Relaxed structures from a DFT study of these cases:
- Cu on Si's site in MoSi2 (I4/mmm)
- Cu on Mo's site in MoSi2 (I4/mmm)

They can include metastable forms and reference structures, such as a clean host or a free molecule. Learned potentials proposed many of the starting structures, and made any amorphous part.

A periodic cell (CuMo74Si150), relaxed in r2SCAN:
225
Lattice="-16.0086 0 0 0 16.0086 0 -8.0043 8.0043 -11.7282" pbc="T T T"
Si -22.399 9.618 -10.451
Si -9.618 9.618 -10.451
Si -22.399 22.399 -10.451
Si -9.618 22.399 -10.451
Si -19.206 9.612 -10.436
Si -16.009 9.606 -10.441
Si -12.811 9.612 -10.436
Si -22.405 12.811 -10.436
Si -19.206 12.811 -10.443
Si -16.009 12.808 -10.441
Si -12.811 12.811 -10.443
Si -9.612 12.811 -10.436
Si -22.412 16.009 -10.441
Si -19.209 16.009 -10.441
Si -16.009 16.009 -10.44
Si -12.808 16.009 -10.441
Si -9.606 16.009 -10.441
Si -22.405 19.206 -10.436
Si -19.206 19.206 -10.443
Si -16.009 19.209 -10.441
Si -12.811 19.206 -10.443
Si -9.612 19.206 -10.436
Si -19.206 22.405 -10.436
Si -16.009 22.412 -10.441
Si -12.811 22.405 -10.436
Si -20.807 8.004 -9.117
Si -17.61 8.004 -9.105
Si -14.407 8.004 -9.105
Si -11.211 8.004 -9.117
Si -8.004 8.004 -9.073
Si -20.808 11.209 -9.106
Si -17.608 11.207 -9.106
Si -14.41 11.207 -9.106
Si -11.209 11.209 -9.106
Si -8.004 11.211 -9.117
Si -20.81 14.41 -9.106
Si -17.609 14.408 -9.106
Si -14.408 14.408 -9.106
Si -11.207 14.41 -9.106
Si -8.004 14.407 -9.105
Si -20.81 17.608 -9.106
Si -17.609 17.609 -9.106
Si -14.408 17.609 -9.106
Si -11.207 17.608 -9.106
Si -8.004 17.61 -9.105
Si -20.808 20.808 -9.106
Si -17.608 20.81 -9.106
Si -14.41 20.81 -9.106
Si -11.209 20.808 -9.106
Si -8.004 20.807 -9.117
Mo -19.211 6.403 -7.818
Mo -16.009 6.403 -7.819
Mo -12.806 6.403 -7.818
Mo -9.601 6.407 -7.832
Mo -6.407 6.407 -7.832
Mo -19.211 9.606 -7.818
Mo -16.009 9.605 -7.819
Mo -12.806 9.606 -7.818
Mo -9.601 9.601 -7.832
Mo -6.407 9.601 -7.832
Mo -19.211 12.806 -7.82
Mo -16.009 12.809 -7.816
Mo -12.806 12.806 -7.82
Mo -9.606 12.806 -7.818
Mo -6.403 12.806 -7.818
Mo -19.208 16.009 -7.816
Mo -16.009 16.009 -7.811
Mo -12.809 16.009 -7.816
Mo -9.605 16.009 -7.819
Mo -6.403 16.009 -7.819
Mo -19.211 19.211 -7.82
Mo -16.009 19.208 -7.816
Mo -12.806 19.211 -7.82
Mo -9.606 19.211 -7.818
Mo -6.403 19.211 -7.818
Si -17.61 4.803 -6.531
Si -14.407 4.803 -6.531
Si -11.205 4.804 -6.531
Si -8.004 4.799 -6.532
Si -4.804 4.804 -6.531
Si -17.609 8.004 -6.531
Si -14.408 8.004 -6.531
Si -11.21 8.004 -6.532
Si -8.004 8.004 -6.529
Si -4.799 8.004 -6.532
Si -17.61 11.206 -6.531
Si -14.407 11.206 -6.531
Si -11.205 11.205 -6.531
Si -8.004 11.21 -6.532
Si -4.804 11.205 -6.531
Si -17.611 14.407 -6.529
Si -14.407 14.407 -6.529
Si -11.206 14.407 -6.531
Si -8.004 14.408 -6.531
Si -4.803 14.407 -6.531
Si -17.611 17.611 -6.529
Si -14.407 17.611 -6.529
Si -11.206 17.61 -6.531
Si -8.004 17.609 -6.531
Si -4.803 17.61 -6.531
Si -19.21 6.402 -5.197
Si -16.009 6.403 -5.197
Si -12.807 6.402 -5.197
Si -9.606 6.402 -5.199
Si -6.402 6.402 -5.199
Si -19.21 9.606 -5.197
Si -16.009 9.605 -5.197
Si -12.807 9.606 -5.197
Si -9.606 9.606 -5.199
Si -6.402 9.606 -5.199
Si -19.209 12.808 -5.197
Si -16.009 12.803 -5.197
Si -12.808 12.808 -5.197
Si -9.606 12.807 -5.197
Si -6.402 12.807 -5.197
Si -19.214 16.009 -5.197
Si -16.009 16.009 -5.199
Si -12.803 16.009 -5.197
Si -9.605 16.009 -5.197
Si -6.403 16.009 -5.197
Si -19.209 19.209 -5.197
Si -16.009 19.214 -5.197
Si -12.808 19.209 -5.197
Si -9.606 19.21 -5.197
Si -6.402 19.21 -5.197
Mo -17.61 4.802 -3.911
Mo -14.407 4.802 -3.911
Mo -11.207 4.802 -3.908
Mo -8.004 4.804 -3.912
Mo -4.802 4.802 -3.908
Mo -17.61 8.004 -3.909
Mo -14.408 8.004 -3.909
Mo -11.204 8.004 -3.912
Mo -8.004 8.004 -3.917
Mo -4.804 8.004 -3.912
Mo -17.61 11.207 -3.911
Mo -14.407 11.207 -3.911
Mo -11.207 11.207 -3.908
Mo -8.004 11.204 -3.912
Mo -4.802 11.207 -3.908
Mo -17.606 14.411 -3.896
Mo -14.411 14.411 -3.896
Mo -11.207 14.407 -3.911
Mo -8.004 14.408 -3.909
Mo -4.802 14.407 -3.911
Mo -17.606 17.606 -3.896
Mo -14.411 17.606 -3.896
Mo -11.207 17.61 -3.911
Mo -8.004 17.61 -3.909
Mo -4.802 17.61 -3.911
Si -16.009 16.009 -2.655
Si -16.009 3.206 -2.611
Si -12.804 3.204 -2.623
Si -9.603 3.203 -2.622
Si -6.405 3.203 -2.622
Si -3.204 3.204 -2.623
Si -16.009 6.403 -2.623
Si -12.806 6.405 -2.622
Si -9.605 6.404 -2.623
Si -6.404 6.404 -2.623
Si -3.203 6.405 -2.622
Si -16.009 9.605 -2.623
Si -12.806 9.603 -2.622
Si -9.605 9.605 -2.623
Si -6.404 9.605 -2.623
Si -3.203 9.603 -2.622
Si -16.009 12.802 -2.611
Si -12.804 12.804 -2.623
Si -9.603 12.806 -2.622
Si -6.405 12.806 -2.622
Si -3.204 12.804 -2.623
Si -12.802 16.009 -2.611
Si -9.605 16.009 -2.623
Si -6.403 16.009 -2.623
Si -3.206 16.009 -2.611
Si -14.395 1.614 -1.278
Si -11.202 1.608 -1.292
Si -8.004 1.601 -1.287
Si -4.807 1.608 -1.292
Si -1.614 1.614 -1.278
Si -14.401 4.807 -1.292
Si -11.202 4.807 -1.286
Si -8.004 4.804 -1.287
Si -4.807 4.807 -1.286
Si -1.608 4.807 -1.292
Si -14.407 8.004 -1.287
Si -11.205 8.004 -1.287
Si -8.004 8.004 -1.288
Si -4.804 8.004 -1.287
Si -1.601 8.004 -1.287
Si -14.401 11.202 -1.292
Si -11.202 11.202 -1.286
Si -8.004 11.205 -1.287
Si -4.807 11.202 -1.286
Si -1.608 11.202 -1.292
Si -14.395 14.395 -1.278
Si -11.202 14.401 -1.292
Si -8.004 14.407 -1.287
Si -4.807 14.401 -1.292
Si -1.614 14.395 -1.278
Mo -12.8 0 0
Mo -9.617 0 0
Mo -6.392 0 0
Mo -3.209 0 0
Cu 0 0 0
Mo -12.803 3.206 0
Mo -9.603 3.203 0
Mo -6.406 3.203 0
Mo -3.206 3.206 0
Mo 0 3.209 0
Mo -12.806 6.406 0
Mo -9.604 6.405 0
Mo -6.405 6.405 0
Mo -3.203 6.406 0
Mo 0 6.392 0
Mo -12.806 9.603 0
Mo -9.604 9.604 0
Mo -6.405 9.604 0
Mo -3.203 9.603 0
Mo 0 9.617 0
Mo -12.803 12.803 0
Mo -9.603 12.806 0
Mo -6.406 12.806 0
Mo -3.206 12.803 0
Mo 0 12.8 0

A periodic cell (CuMo75Si149), relaxed in r2SCAN:
225
Lattice="-16.0086 0 0 0 16.0086 0 -8.0043 8.0043 -11.7282" pbc="T T T"
Mo -23.968 8.05 -11.694
Mo -20.802 8.003 -11.726
Mo -14.417 8.003 -11.726
Mo -11.251 8.05 -11.694
Mo -11.205 11.215 -11.726
Mo -8.005 11.215 -11.726
Mo -11.205 17.6 -11.726
Mo -8.005 17.6 -11.726
Mo -23.968 20.766 -11.694
Mo -20.802 20.812 -11.726
Mo -14.417 20.812 -11.726
Mo -11.251 20.766 -11.694
Si -9.605 22.412 -10.547
Si -22.417 9.6 -10.435
Si -19.213 9.603 -10.44
Si -16.006 9.603 -10.44
Si -12.802 9.6 -10.435
Si -9.605 9.6 -10.437
Si -22.414 12.804 -10.44
Si -19.211 12.806 -10.441
Si -16.008 12.806 -10.441
Si -12.805 12.804 -10.44
Si -9.605 12.805 -10.439
Si -22.414 16.011 -10.44
Si -19.211 16.01 -10.441
Si -16.008 16.01 -10.441
Si -12.805 16.011 -10.44
Si -9.605 16.011 -10.439
Si -22.417 19.215 -10.435
Si -19.213 19.212 -10.44
Si -16.006 19.212 -10.44
Si -12.802 19.215 -10.435
Si -9.605 19.216 -10.437
Si -22.417 22.412 -10.437
Si -19.212 22.412 -10.439
Si -16.006 22.412 -10.439
Si -12.802 22.412 -10.437
Si -20.813 8.004 -9.106
Si -17.609 8.004 -9.107
Si -14.406 8.004 -9.106
Si -11.198 7.996 -9.115
Si -8.012 7.996 -9.115
Si -20.813 11.205 -9.109
Si -17.609 11.205 -9.109
Si -14.406 11.205 -9.109
Si -11.206 11.204 -9.106
Si -8.004 11.204 -9.106
Si -20.812 14.408 -9.109
Si -17.609 14.408 -9.109
Si -14.407 14.408 -9.109
Si -11.206 14.408 -9.107
Si -8.004 14.408 -9.107
Si -20.813 17.611 -9.109
Si -17.609 17.61 -9.109
Si -14.406 17.611 -9.109
Si -11.206 17.612 -9.106
Si -8.004 17.612 -9.106
Si -20.813 20.811 -9.106
Si -17.609 20.811 -9.107
Si -14.406 20.811 -9.106
Si -11.198 20.819 -9.115
Si -8.012 20.819 -9.115
Mo -19.209 6.403 -7.817
Mo -16.01 6.403 -7.817
Mo -12.811 6.403 -7.81
Mo -9.605 6.403 -7.823
Mo -6.399 6.403 -7.81
Mo -19.209 9.605 -7.819
Mo -16.01 9.605 -7.819
Mo -12.811 9.609 -7.813
Mo -9.605 9.609 -7.81
Mo -6.4 9.609 -7.813
Mo -19.214 12.804 -7.828
Mo -16.005 12.804 -7.828
Mo -12.806 12.808 -7.819
Mo -9.605 12.808 -7.817
Mo -6.404 12.808 -7.819
Mo -19.214 16.012 -7.828
Mo -16.005 16.012 -7.828
Mo -12.806 16.007 -7.819
Mo -9.605 16.007 -7.817
Mo -6.404 16.007 -7.819
Mo -19.209 19.211 -7.819
Mo -16.01 19.211 -7.819
Mo -12.811 19.206 -7.813
Mo -9.605 19.206 -7.81
Mo -6.4 19.206 -7.813
Si -17.609 4.801 -6.529
Si -14.407 4.802 -6.528
Si -11.207 4.801 -6.533
Si -8.003 4.801 -6.533
Si -4.803 4.802 -6.528
Si -17.609 8.006 -6.529
Si -14.407 8.005 -6.528
Si -11.207 8.005 -6.533
Si -8.003 8.005 -6.533
Si -4.803 8.005 -6.528
Si -17.609 11.209 -6.53
Si -14.409 11.207 -6.529
Si -11.207 11.206 -6.528
Si -8.004 11.206 -6.528
Si -4.801 11.207 -6.529
Si -17.609 14.408 -6.54
Si -14.411 14.408 -6.53
Si -11.207 14.408 -6.529
Si -8.003 14.408 -6.529
Si -4.799 14.408 -6.53
Si -17.609 17.606 -6.53
Si -14.409 17.608 -6.529
Si -11.207 17.61 -6.528
Si -8.004 17.61 -6.528
Si -4.801 17.608 -6.529
Si -19.209 6.403 -5.196
Si -16.01 6.403 -5.196
Si -12.808 6.403 -5.198
Si -9.605 6.403 -5.203
Si -6.402 6.403 -5.198
Si -19.209 9.609 -5.195
Si -16.01 9.609 -5.195
Si -12.813 9.611 -5.195
Si -9.605 9.607 -5.198
Si -6.397 9.611 -5.195
Si -19.212 12.806 -5.197
Si -16.007 12.806 -5.197
Si -12.811 12.808 -5.195
Si -9.605 12.808 -5.196
Si -6.4 12.808 -5.195
Si -19.212 16.01 -5.197
Si -16.007 16.01 -5.197
Si -12.811 16.007 -5.195
Si -9.605 16.007 -5.196
Si -6.4 16.007 -5.195
Si -19.209 19.206 -5.195
Si -16.01 19.206 -5.195
Si -12.813 19.204 -5.195
Si -9.605 19.209 -5.198
Si -6.397 19.204 -5.195
Mo -17.609 14.408 -3.999
Mo -17.609 4.805 -3.909
Mo -14.409 4.803 -3.908
Mo -11.206 4.802 -3.909
Mo -8.004 4.802 -3.909
Mo -4.801 4.803 -3.908
Mo -17.609 8.002 -3.909
Mo -14.409 8.004 -3.908
Mo -11.206 8.004 -3.909
Mo -8.004 8.004 -3.909
Mo -4.801 8.004 -3.908
Mo -17.609 11.199 -3.914
Mo -14.408 11.207 -3.911
Mo -11.206 11.207 -3.908
Mo -8.005 11.207 -3.908
Mo -4.802 11.207 -3.911
Mo -14.401 14.408 -3.914
Mo -11.204 14.408 -3.909
Mo -8.006 14.408 -3.909
Mo -4.81 14.408 -3.914
Mo -17.609 17.617 -3.914
Mo -14.408 17.609 -3.911
Mo -11.206 17.608 -3.908
Mo -8.005 17.608 -3.908
Mo -4.802 17.609 -3.911
Si -16.014 3.189 -2.617
Si -12.81 3.198 -2.62
Si -9.605 3.199 -2.621
Si -6.4 3.198 -2.62
Si -3.196 3.189 -2.617
Si -16.01 6.403 -2.619
Si -12.809 6.403 -2.621
Si -9.605 6.403 -2.622
Si -6.401 6.403 -2.621
Si -3.2 6.403 -2.619
Si -16.014 9.618 -2.617
Si -12.81 9.608 -2.62
Si -9.605 9.608 -2.621
Si -6.4 9.608 -2.62
Si -3.196 9.618 -2.617
Si -12.819 12.813 -2.617
Si -9.605 12.809 -2.619
Si -6.391 12.813 -2.617
Si -16.077 12.875 -2.589
Si -3.133 12.875 -2.589
Si -16.077 15.94 -2.589
Si -3.133 15.94 -2.589
Si -12.819 16.003 -2.617
Si -9.605 16.007 -2.619
Si -6.391 16.003 -2.617
Si -14.415 1.594 -1.293
Si -11.209 1.597 -1.289
Si -8.001 1.597 -1.289
Si -4.795 1.594 -1.293
Si -1.601 1.564 -1.281
Si -14.412 4.799 -1.289
Si -11.208 4.801 -1.29
Si -8.003 4.801 -1.29
Si -4.799 4.799 -1.289
Si -1.601 4.797 -1.288
Si -14.412 8.008 -1.289
Si -11.208 8.006 -1.29
Si -8.003 8.006 -1.29
Si -4.799 8.008 -1.289
Si -1.601 8.01 -1.288
Si -14.415 11.213 -1.293
Si -11.209 11.21 -1.289
Si -8.001 11.21 -1.289
Si -4.795 11.213 -1.293
Si -1.601 11.243 -1.281
Si -14.445 14.408 -1.281
Si -11.212 14.408 -1.288
Si -7.999 14.408 -1.288
Si -4.765 14.408 -1.281
Cu -1.601 14.408 -1.336
Mo -9.605 0 0.001
Mo -12.806 3.203 -0.001
Mo -9.605 3.201 -0.001
Mo -6.404 3.203 -0.001
Mo -12.807 6.403 -0.001
Mo -9.605 6.403 -0.003
Mo -6.403 6.403 -0.001
Mo -3.202 6.403 0.001
Mo 0 6.403 0.001
Mo -12.806 9.604 -0.001
Mo -9.605 9.606 -0.001
Mo -6.404 9.604 -0.001
Mo -9.605 12.807 0.001
